Relaxed surfaces of VAlBeO4 (P4122)

Miller indices refer to the conventional cell with roughly a = 5.5 Å, c = 7.7 Å. A slab's termination, or an adsorbate's site, needn't be the most stable one. Unless it was free, the lattice is the bulk crystal's, which may come from another functional.

A (110) slab with N added as an adsorbate (8 Al, 8 Be, 1 N, 32 O and 8 V atoms, net moment 2.8 μB), relaxed in RPBE with the first 29 atoms held:
57
Lattice="7.8417 0 0 0 8.0146 0 0 0 22.7635" pbc="T T F"
Be 4.901 4.007 6.751
O 5.855 2.906 6.927
O 3.947 5.109 6.927
O 3.988 0.929 7.124
O 1.978 2.949 7.126
O 7.824 5.065 7.126
O 5.814 7.086 7.124
O 7.618 1.155 7.233
V 0.109 3.061 7.217
V 1.852 4.954 7.217
O 2.184 6.859 7.233
Al 5.817 0.906 7.296
Al 3.985 7.108 7.296
Be 2.924 1.851 8.032
Be 6.879 6.163 8.032
O 1.906 0.91 9.113
Al 7.837 0.998 9.094
V 5.872 3.059 9.114
V 3.93 4.956 9.114
Al 1.965 7.016 9.094
O 0.054 7.105 9.113
O 5.905 1.003 9.167
O 3.893 2.947 9.164
O 0.039 2.962 9.164
O 1.921 5.053 9.164
O 5.909 5.067 9.164
O 3.898 7.012 9.167
Be 4.901 0 10.109
Be 0.98 4.007 10.156
O 3.895 1.031 11.009
V 2.032 0.943 11.117
O 0.03 1.052 11.089
O 2.001 3.001 11.104
O 7.811 5.021 11.103
O 1.997 6.953 11.074
O 5.854 6.992 11.094
Al 3.948 2.932 11.229
O 5.845 3.088 11.171
O 3.996 4.896 11.157
Al 5.893 4.997 11.177
V 0.033 7.081 11.151
Be 2.972 5.857 12.216
Be 6.864 2.146 12.255
Al 1.901 3.106 12.978
Al 0.081 4.953 12.987
V 5.731 7.135 12.995
O 5.959 0.982 13.103
O 3.704 2.845 13.085
O 0.064 3.113 13.141
O 1.91 4.951 13.112
O 6.105 5.258 13.05
O 3.934 7.006 13.082
O 1.91 1.1 13.218
O 0.056 6.93 13.299
Be 0.998 0.009 13.59
V 4.008 1.035 13.706
N 3.988 0.953 15.272

A (110) slab with N added as an adsorbate (8 Al, 8 Be, 1 N, 32 O and 8 V atoms, net moment 3 μB), relaxed in RPBE with the first 29 atoms held:
57
Lattice="7.8417 0 0 0 8.0146 0 0 0 22.7635" pbc="T T F"
Be 4.901 4.007 6.751
O 5.855 2.906 6.927
O 3.947 5.109 6.927
O 3.988 0.929 7.124
O 1.978 2.949 7.126
O 7.824 5.065 7.126
O 5.814 7.086 7.124
O 7.618 1.155 7.233
V 0.109 3.061 7.217
V 1.852 4.954 7.217
O 2.184 6.859 7.233
Al 5.817 0.906 7.296
Al 3.985 7.108 7.296
Be 2.924 1.851 8.032
Be 6.879 6.163 8.032
O 1.906 0.91 9.113
Al 7.837 0.998 9.094
V 5.872 3.059 9.114
V 3.93 4.956 9.114
Al 1.965 7.016 9.094
O 0.054 7.105 9.113
O 5.905 1.003 9.167
O 3.893 2.947 9.164
O 0.039 2.962 9.164
O 1.921 5.053 9.164
O 5.909 5.067 9.164
O 3.898 7.012 9.167
Be 4.901 0 10.109
Be 0.98 4.007 10.156
O 3.978 1.012 11.117
O 7.83 1.076 11.089
O 1.998 2.998 11.107
O 3.952 4.906 11.147
O 7.8 5.026 11.107
O 1.985 6.921 11.089
O 5.829 7.01 11.126
V 7.835 7.088 11.149
V 1.965 0.935 11.163
Al 3.934 2.982 11.172
O 5.83 3.128 11.153
Al 5.864 5.048 11.179
Be 2.821 5.769 12.094
Be 6.865 2.201 12.218
O 3.731 2.804 13.032
Al 1.898 3.08 12.975
Al 0.048 4.943 12.978
O 6.084 5.269 13.031
O 3.817 6.937 12.998
V 4.078 0.903 13.088
O 5.98 1.113 13.105
O 0.062 3.112 13.144
O 1.884 4.922 13.115
V 5.781 7.19 13.109
O 1.932 1.12 13.326
O 0.019 6.954 13.367
Be 0.919 0.082 13.557
N 4.274 7.375 14.283

A (110) slab (8 Al, 8 Be, 32 O and 8 V atoms), relaxed in RPBE with the first 29 atoms held:
56
Lattice="7.8417 0 0 0 8.0146 0 0 0 22.7635" pbc="T T F"
Be 4.901 4.007 6.751
O 5.855 2.906 6.927
O 3.947 5.109 6.927
O 3.988 0.929 7.124
O 1.978 2.949 7.126
O 7.824 5.065 7.126
O 5.814 7.086 7.124
O 7.618 1.155 7.233
V 0.109 3.061 7.217
V 1.852 4.954 7.217
O 2.184 6.859 7.233
Al 5.817 0.906 7.296
Al 3.985 7.108 7.296
Be 2.924 1.851 8.032
Be 6.879 6.163 8.032
O 1.906 0.91 9.113
Al 7.837 0.998 9.094
V 5.872 3.059 9.114
V 3.93 4.956 9.114
Al 1.965 7.016 9.094
O 0.054 7.105 9.113
O 5.905 1.003 9.167
O 3.893 2.947 9.164
O 0.039 2.962 9.164
O 1.921 5.053 9.164
O 5.909 5.067 9.164
O 3.898 7.012 9.167
Be 4.901 0 10.109
Be 0.98 4.007 10.156
O 3.96 1.045 11.1
O 7.815 1.06 11.101
O 1.984 3.005 11.097
O 7.818 5.01 11.097
O 1.987 6.955 11.1
O 5.842 6.97 11.1
V 1.951 0.949 11.151
Al 3.916 3.01 11.171
O 5.826 3.098 11.152
O 3.975 4.917 11.152
Al 5.885 5.006 11.171
V 0.01 7.066 11.151
Be 6.844 2.157 12.233
Be 2.955 5.859 12.232
V 4.028 0.946 13.046
O 3.696 2.852 13.031
Al 1.895 3.101 12.969
Al 0.064 4.914 12.968
O 6.105 5.163 13.031
V 5.772 7.068 13.046
O 5.9 1.056 13.139
O 0.067 3.079 13.141
O 1.892 4.935 13.14
O 3.901 6.958 13.139
O 1.932 1.103 13.337
O 0.026 6.914 13.337
Be 0.974 0.006 13.513
